Relaxed surfaces of CuRbSi2 (Fd-3m)

Miller indices refer to the conventional cell with roughly a = 11.5 Å. A slab's termination, or an adsorbate's site, needn't be the most stable one. Unless it was free, the lattice is the bulk crystal's, which may come from another functional.

A (100) slab (8 Cu, 8 Rb and 16 Si atoms), relaxed in r2SCAN:
32
Lattice="8.1303 0 0 0 8.1303 0 0 0 25.6285" pbc="T T F"
Si 0.929 0 7.916
Si 3.136 0 7.916
Rb 6.098 2.136 8.163
Rb 6.098 5.994 8.163
Cu 2.033 1.968 8.764
Cu 2.033 6.163 8.764
Si 0.813 4.065 9.084
Si 3.252 4.065 9.084
Si 2.033 2.855 10.954
Si 2.033 5.276 10.954
Rb 4.083 0 11.28
Rb 8.112 0 11.28
Cu 4.083 4.065 11.404
Cu 8.112 4.065 11.404
Si 6.098 2.82 11.912
Si 6.098 5.31 11.912
Si 4.853 4.065 13.717
Si 7.343 4.065 13.717
Cu 6.098 2.051 14.224
Cu 6.098 6.08 14.224
Rb 2.033 2.051 14.348
Rb 2.033 6.08 14.348
Si 4.887 0 14.674
Si 7.308 0 14.674
Si 6.098 1.219 16.545
Si 6.098 6.911 16.545
Cu 0.065 0 16.865
Cu 4 0 16.865
Rb 4.169 4.065 17.466
Rb 8.027 4.065 17.466
Si 2.033 1.103 17.713
Si 2.033 7.027 17.713

A (110) slab (12 Cu, 12 Rb and 24 Si atoms), relaxed in r2SCAN:
48
Lattice="8.1303 0 0 0 11.4979 0 0 0 28.0954" pbc="T T F"
Rb 2.033 9.243 7.406
Cu 6.098 8.694 8.183
Si 6.098 10.986 8.726
Si 2.033 0.679 8.758
Si 0.803 2.288 10.022
Si 3.262 2.288 10.022
Rb 4.109 5.677 9.991
Rb 8.086 5.677 9.991
Si 4.785 9.144 10.012
Si 7.411 9.144 10.012
Cu 0.028 11.465 10.004
Cu 4.038 11.465 10.004
Si 6.098 10.872 11.204
Si 2.033 0.518 11.299
Rb 6.098 2.791 11.897
Cu 2.033 2.851 12.049
Cu 6.098 8.534 11.981
Rb 2.033 8.607 12.019
Si 2.033 5.195 12.789
Si 6.098 6.229 12.798
Si 0.776 3.423 14.048
Si 3.289 3.423 14.048
Cu 0.005 5.724 14.048
Cu 4.06 5.724 14.048
Si 4.856 8.017 14.048
Si 7.339 8.017 14.048
Rb 4.083 11.475 14.048
Rb 8.112 11.475 14.048
Si 2.033 5.195 15.306
Si 6.098 6.229 15.298
Cu 2.033 2.851 16.046
Cu 6.098 8.534 16.115
Rb 2.033 8.607 16.076
Rb 6.098 2.791 16.199
Si 2.033 0.518 16.796
Si 6.098 10.872 16.892
Si 0.803 2.288 18.074
Si 3.262 2.288 18.074
Rb 4.109 5.677 18.104
Rb 8.086 5.677 18.104
Si 4.785 9.144 18.084
Si 7.411 9.144 18.084
Cu 0.028 11.465 18.092
Cu 4.038 11.465 18.092
Si 2.033 0.679 19.337
Si 6.098 10.986 19.37
Cu 6.098 8.694 19.913
Rb 2.033 9.243 20.689

A (111) slab (8 Cu, 8 Rb and 16 Si atoms), relaxed in r2SCAN with the first 12 atoms held:
32
Lattice="8.1303 0 0 -4.0651 7.041 0 0 0 27.1981" pbc="T T F"
Cu 0 0 11.269
Cu 4.065 0 11.269
Cu -2.033 3.521 11.269
Rb 2.033 3.521 11.269
Si 6.098 1.174 11.972
Si 2.033 0.271 12.61
Si -0.781 5.145 12.61
Si 4.846 5.145 12.61
Rb 0 2.347 14.588
Rb 4.065 2.347 14.588
Cu -2.033 5.868 14.588
Rb 2.033 5.868 14.588
Rb 2.033 1.092 7.899
Rb -0.071 4.735 7.899
Rb 4.136 4.735 7.899
Cu 6.098 1.174 8.053
Si -0.78 1.897 9.923
Si 4.845 1.897 9.923
Si 2.033 6.768 9.923
Si -2.033 5.868 10.556
Si -2.033 4.418 16.558
Si -3.288 6.592 16.558
Si -0.777 6.592 16.558
Si 2.033 3.521 17.052
Cu 2.033 1.178 17.827
Cu 0.004 4.692 17.827
Cu 4.061 4.692 17.827
Si -2.033 5.868 18.615
Rb 6.098 1.174 18.89
Si 0.832 2.827 19.139
Si 3.233 2.827 19.139
Si 2.033 4.907 19.139

A (511) slab (20 Cu, 20 Rb and 40 Si atoms), relaxed in r2SCAN with the first 25 atoms held:
80
Lattice="8.1303 0 0 -4.0651 21.123 0 0 0 26.7297" pbc="T T F"
Si -0.781 4.844 11.291
Si 4.846 4.844 11.291
Si -2.033 11.945 11.46
Si -2.033 14.353 12.141
Rb 2.033 6.65 12.376
Cu 6.098 6.65 12.376
Rb 0 17.211 12.376
Rb 4.065 17.211 12.376
Si 2.033 20.069 12.61
Si 6.098 1.354 13.291
Cu 0 0 13.482
Cu 4.065 0 13.482
Si -0.781 8.455 13.46
Si 4.846 8.455 13.46
Cu -2.033 10.562 13.482
Rb 2.033 10.562 13.482
Si -0.781 12.668 13.503
Si 4.846 12.668 13.503
Si -2.033 19.769 13.673
Si 2.033 1.054 14.354
Rb 0 3.912 14.588
Rb 4.065 3.912 14.588
Cu -2.033 14.473 14.588
Rb 2.033 14.473 14.588
Si 6.098 6.77 14.823
Rb -0.159 1.643 7.929
Rb 4.224 1.643 7.929
Rb -2.033 12.342 7.933
Si 2.033 4.437 8.102
Cu 2.033 12.392 8.155
Rb -2.033 16.188 8.617
Si 2.033 6.572 8.725
Si 0.914 18.275 8.91
Si 3.151 18.275 8.91
Si 0.773 14.137 9.07
Si 3.293 14.137 9.07
Si 6.098 4.129 9.203
Cu 0.065 5.338 9.171
Cu 4.001 5.338 9.171
Cu 2.033 16.184 9.297
Si 6.098 6.481 9.836
Rb -0.018 9.325 10.012
Rb 4.083 9.325 10.012
Rb -2.033 19.918 10.287
Cu 2.033 19.889 10.267
Si 2.033 12.32 10.449
Si 4.853 0.614 11.22
Si 7.342 0.614 11.22
Si 2.033 14.661 11.163
Cu 6.098 2.728 11.25
Rb 2.033 2.757 11.285
Cu -0.02 13.316 11.261
Cu 4.085 13.316 11.261
Si 6.098 9.169 15.502
Cu 0 7.832 15.642
Cu 4.066 7.832 15.642
Si -0.814 16.322 15.591
Si 4.879 16.322 15.591
Si 2.033 6.536 15.704
Cu -2.033 18.433 15.714
Si -3.272 20.535 15.746
Si -0.793 20.535 15.746
Rb 2.033 18.435 16.194
Si 2.033 8.862 16.541
Cu 2.033 1.327 16.66
Si -2.033 14.631 17.002
Rb -0.123 11.602 17.25
Rb 4.188 11.602 17.25
Rb 6.098 0.951 17.574
Cu 2.033 5.103 17.566
Cu 0.067 15.652 17.672
Cu 3.999 15.652 17.672
Si -2.033 16.99 17.711
Si 0.833 7.2 17.837
Si 3.233 7.2 17.837
Si 0.923 3.028 17.918
Si 3.142 3.028 17.918
Si 2.033 14.292 18.038
Rb 6.098 5.432 18.5
Si 2.033 16.328 18.883
